Relaxed structures: Ca3Cu2O5

One point defect at a time was put into Ca3Cu2O5: Cu vacancy; O interstitial. The perfect cell has 50 atoms. Its lattice was held, and the atoms relaxed.

Ca3Cu2O5 (Immm), relaxed in r2SCAN+rVV10:
{"group": "Immm", "cell": {"a": 3.195, "b": 3.79, "c": 19.741}, "sites": [["Ca", "2a", 0, 0, 0], ["Ca", "4i", 0, 0, 0.1879], ["Cu", "4i", 0, 0, 0.4025], ["O", "2c", 0, 0, 0.5], ["O", "4i", 0, 0, 0.3047], ["O", "4j", 0, 0.5, 0.4036]]}

A neutral Cu vacancy in Ca3Cu2O5 (Immm), 50-atom cell, relaxed in r2SCAN:
49
Lattice="6.4294 -3.8003 0 3.2147 7.6006 0 4.822 1.9002 9.8941" pbc="T T T"
Ca 3.215 3.8 0.008
O 4.822 -1.9 0.182
O 1.607 0 1.905
O 4.816 -0.005 1.943
O 8.006 -0.007 1.884
Cu 1.603 1.891 1.91
Cu 4.844 1.903 1.916
Cu 8.015 1.898 1.916
O 4.852 3.807 1.884
O 8.043 3.805 1.943
Cu 4.827 5.71 1.91
Cu 8.037 5.7 1.994
Ca 3.204 0.012 3.745
Ca 6.434 0.02 3.739
Ca 3.215 3.8 3.653
Ca 6.424 3.78 3.739
Ca 9.654 3.788 3.745
O 8.02 -1.914 3.823
O 4.837 1.895 3.838
O 8.022 1.905 3.838
O 4.839 5.714 3.823
O 8.037 5.7 3.88
O 9.644 0 5.832
O 6.421 -0.001 6.063
O 6.438 3.802 6.063
O 9.645 3.822 6.069
O 6.428 7.579 6.069
Ca 8.114 -1.782 6.217
Ca 8.101 1.774 6.214
Ca 11.175 1.782 6.217
Ca 4.758 2.026 6.214
Ca 8.037 5.7 6.173
O 6.429 1.9 7.979
O 9.645 2.008 7.999
Cu 6.489 3.792 7.967
Cu 9.645 3.826 7.969
Cu 12.857 3.775 7.969
O 12.857 5.593 7.999
O 6.438 5.709 7.99
O 9.635 5.692 7.99
Cu 9.584 7.609 7.967
Ca 11.209 -1.832 9.844
Ca 8.079 1.832 9.844
Ca 11.193 1.829 9.839
Ca 11.309 5.772 9.839
O 6.444 3.785 9.88
O 9.644 3.805 9.883
O 12.858 3.795 9.883
O 9.629 7.616 9.88

A neutral Cu vacancy in Ca3Cu2O5 (Immm), 50-atom cell, relaxed in PBEsol:
49
Lattice="6.3989 -3.788 0 3.1995 7.5761 0 4.7992 1.894 9.8314" pbc="T T T"
Ca 3.199 3.788 0.008
O 4.799 -1.894 0.172
O 1.6 0 1.899
O 4.793 -0.003 1.932
O 7.968 -0.006 1.872
Cu 1.597 1.886 1.901
Cu 4.821 1.896 1.907
Cu 7.977 1.892 1.907
O 4.83 3.794 1.872
O 8.005 3.791 1.932
Cu 4.802 5.69 1.901
Cu 7.999 5.682 1.984
Ca 3.199 3.788 3.63
Ca 3.189 0.012 3.722
Ca 6.403 0.019 3.714
Ca 6.395 3.769 3.714
Ca 9.608 3.776 3.722
O 7.983 -1.905 3.806
O 4.814 1.89 3.819
O 7.984 1.898 3.819
O 4.815 5.693 3.806
O 7.999 5.682 3.864
O 9.598 0 5.799
O 6.392 -0.002 6.018
O 6.406 3.79 6.018
O 9.598 3.804 6.022
O 6.399 7.56 6.022
Ca 7.999 5.682 6.135
Ca 8.074 -1.777 6.177
Ca 8.062 1.766 6.174
Ca 11.123 1.777 6.177
Ca 4.736 2.022 6.174
O 6.399 1.894 7.926
O 9.599 1.989 7.945
Cu 6.471 3.781 7.913
Cu 9.597 3.808 7.915
Cu 12.8 3.768 7.915
O 12.798 5.587 7.945
O 6.405 5.691 7.937
O 9.592 5.673 7.937
Cu 9.527 7.583 7.913
Ca 11.157 -1.825 9.783
Ca 8.04 1.825 9.783
Ca 11.141 1.823 9.777
O 6.409 3.772 9.817
O 9.595 3.787 9.822
O 12.802 3.789 9.822
Ca 11.255 5.753 9.777
O 9.588 7.593 9.817

A neutral Cu vacancy in Ca3Cu2O5 (Immm), 50-atom cell, relaxed in r2SCAN+rVV10:
49
Lattice="6.3892 -3.7901 0 3.1946 7.5802 0 4.7919 1.895 9.8707" pbc="T T T"
Ca 3.195 3.79 0.008
O 4.792 -1.895 0.176
O 1.597 0 1.901
O 4.786 -0.005 1.936
O 7.955 -0.007 1.878
Cu 1.593 1.886 1.906
Cu 4.814 1.897 1.911
Cu 7.964 1.893 1.911
O 4.823 3.797 1.878
O 7.993 3.795 1.936
Cu 4.796 5.694 1.906
Cu 7.987 5.685 1.987
Ca 3.195 3.79 3.646
Ca 3.185 0.013 3.737
Ca 6.394 0.019 3.731
Ca 6.384 3.771 3.731
Ca 9.594 3.777 3.737
O 7.969 -1.907 3.817
O 4.805 1.89 3.83
O 7.973 1.9 3.83
O 4.809 5.697 3.817
O 7.987 5.685 3.871
O 9.584 0 5.822
O 6.375 0.001 6.047
O 6.404 3.789 6.047
O 9.588 3.81 6.053
O 6.385 7.56 6.053
Ca 8.061 -1.779 6.202
Ca 8.049 1.772 6.199
Ca 11.107 1.779 6.202
Ca 4.73 2.018 6.199
Ca 7.987 5.685 6.158
Cu 6.451 3.782 7.948
Cu 9.522 7.588 7.948
O 6.389 1.895 7.962
O 9.585 1.997 7.981
Cu 9.586 3.813 7.951
Cu 12.776 3.767 7.951
O 12.777 5.583 7.981
O 6.399 5.694 7.972
O 9.574 5.676 7.972
Ca 11.14 -1.828 9.821
Ca 8.028 1.828 9.821
Ca 11.126 1.824 9.816
Ca 11.236 5.756 9.816
O 6.409 3.774 9.857
O 9.587 3.795 9.859
O 12.776 3.785 9.859
O 9.564 7.596 9.857

A neutral O interstitial in Ca3Cu2O5 (Immm), 50-atom cell, relaxed in r2SCAN:
51
Lattice="6.4294 -3.8003 0 3.2147 7.6006 0 4.822 1.9002 9.8941" pbc="T T T"
O 4.741 -1.873 0.003
O 8.054 1.873 0.003
O 4.791 5.7 0.022
Ca 3.182 0.152 0.135
Ca 3.184 3.648 0.135
Cu 4.854 -1.914 1.925
Cu 7.766 -1.892 1.932
O 4.913 -0.062 1.912
O 7.883 0.062 1.912
O 3.183 1.9 1.852
Cu 5.03 1.892 1.932
Cu 7.941 1.914 1.925
O 8.005 3.8 1.904
O 4.953 3.859 1.908
Cu 4.791 5.7 1.928
O 4.628 7.542 1.908
Ca 3.178 0.165 3.598
Ca 3.189 3.635 3.598
Ca 6.418 3.831 3.741
Ca 9.593 3.77 3.741
Ca 6.398 0 3.779
O 8.03 1.897 3.84
O 4.791 5.7 3.825
O 7.981 5.703 3.84
O 7.852 -1.904 3.938
O 4.944 1.904 3.938
O 9.615 -0.021 6.035
O 6.415 3.81 6.044
O 9.595 3.791 6.044
O 6.395 7.621 6.035
O 6.398 0 6.098
Ca 11.22 1.9 6.13
Ca 4.799 1.9 6.193
Ca 8.01 1.884 6.177
Ca 8 5.717 6.177
Ca 11.211 5.701 6.193
Cu 6.34 3.802 7.944
Cu 9.671 3.799 7.944
Cu 9.612 0.002 7.97
O 6.399 1.908 7.993
O 9.62 1.901 7.961
Cu 12.827 3.799 7.97
O 6.391 5.7 7.961
O 9.611 5.693 7.993
O 12.827 5.7 7.997
Cu 9.613 7.601 8.006
Ca 11.22 1.9 9.848
O 6.234 3.801 9.814
O 9.776 3.8 9.814
Ca 11.23 5.744 9.885
Ca 14.425 5.657 9.885

A neutral O interstitial in Ca3Cu2O5 (Immm), 50-atom cell, relaxed in PBEsol:
51
Lattice="6.3989 -3.788 0 3.1995 7.5761 0 4.7992 1.894 9.8314" pbc="T T T"
O 4.709 -1.857 0.001
O 8.026 1.857 0.001
O 4.768 5.682 0.021
Ca 3.168 0.152 0.134
Ca 3.168 3.636 0.134
O 3.168 1.894 1.846
Cu 4.841 -1.907 1.915
Cu 7.717 -1.888 1.924
O 4.888 -0.056 1.904
O 7.847 0.056 1.904
Cu 5.018 1.888 1.924
Cu 7.894 1.907 1.915
O 4.924 3.843 1.898
O 7.967 3.788 1.889
Cu 4.768 5.682 1.919
O 4.611 7.522 1.898
Ca 3.163 0.163 3.576
Ca 3.173 3.626 3.576
Ca 6.388 3.822 3.716
Ca 9.546 3.754 3.716
Ca 6.368 0 3.756
O 7.99 1.891 3.823
O 4.768 5.682 3.809
O 7.945 5.685 3.823
O 7.812 -1.899 3.913
O 4.923 1.899 3.913
O 9.569 -0.023 5.989
O 6.383 3.796 5.997
O 9.551 3.78 5.997
O 6.365 7.599 5.989
O 6.368 0 6.053
Ca 7.972 1.879 6.139
Ca 11.167 1.894 6.092
Ca 7.962 5.697 6.139
Ca 4.776 1.893 6.155
Ca 11.158 5.683 6.155
Cu 9.573 0.002 7.916
O 6.369 1.9 7.94
O 9.576 1.895 7.905
Cu 6.303 3.789 7.891
Cu 9.631 3.787 7.891
Cu 12.761 3.786 7.916
O 6.359 5.681 7.905
O 9.565 5.676 7.94
O 12.766 5.682 7.947
Cu 9.567 7.576 7.952
Ca 11.167 1.894 9.785
O 6.206 3.788 9.759
O 9.728 3.788 9.759
Ca 14.358 5.632 9.822
Ca 11.175 5.732 9.822

A neutral O interstitial in Ca3Cu2O5 (Immm), 50-atom cell, relaxed in r2SCAN+rVV10:
51
Lattice="6.3892 -3.7901 0 3.1946 7.5802 0 4.7919 1.895 9.8707" pbc="T T T"
O 4.713 -1.868 0.002
O 8.003 1.868 0.002
O 4.761 5.685 0.023
Ca 3.162 0.15 0.133
Ca 3.165 3.64 0.133
Cu 4.825 -1.909 1.921
Cu 7.707 -1.887 1.927
O 4.884 -0.06 1.905
O 7.832 0.06 1.905
O 3.163 1.895 1.85
Cu 5.008 1.887 1.927
Cu 7.891 1.909 1.921
O 4.923 3.848 1.902
O 7.955 3.79 1.899
Cu 4.761 5.685 1.924
O 4.598 7.522 1.902
Ca 3.158 0.163 3.591
Ca 3.169 3.628 3.591
Ca 6.378 3.821 3.734
Ca 9.532 3.759 3.734
Ca 6.358 0 3.772
O 7.981 1.889 3.834
O 4.761 5.685 3.818
O 7.929 5.691 3.834
O 7.801 -1.9 3.929
O 4.915 1.9 3.929
O 9.555 -0.02 6.017
O 6.375 3.799 6.028
O 9.535 3.781 6.028
O 6.355 7.6 6.017
O 6.358 0 6.083
Ca 11.15 1.895 6.116
Ca 4.769 1.895 6.178
Ca 7.959 1.879 6.161
Ca 7.951 5.702 6.161
Ca 11.141 5.685 6.178
O 9.558 1.896 7.944
Cu 6.302 3.792 7.926
Cu 9.609 3.789 7.926
O 6.353 5.684 7.944
Cu 9.552 0.002 7.95
O 6.361 1.902 7.977
Cu 12.748 3.788 7.95
O 9.549 5.678 7.977
O 12.747 5.685 7.978
Cu 9.553 7.58 7.987
Ca 11.15 1.895 9.823
O 6.196 3.79 9.792
O 9.714 3.79 9.792
Ca 14.333 5.642 9.86
Ca 11.161 5.728 9.86
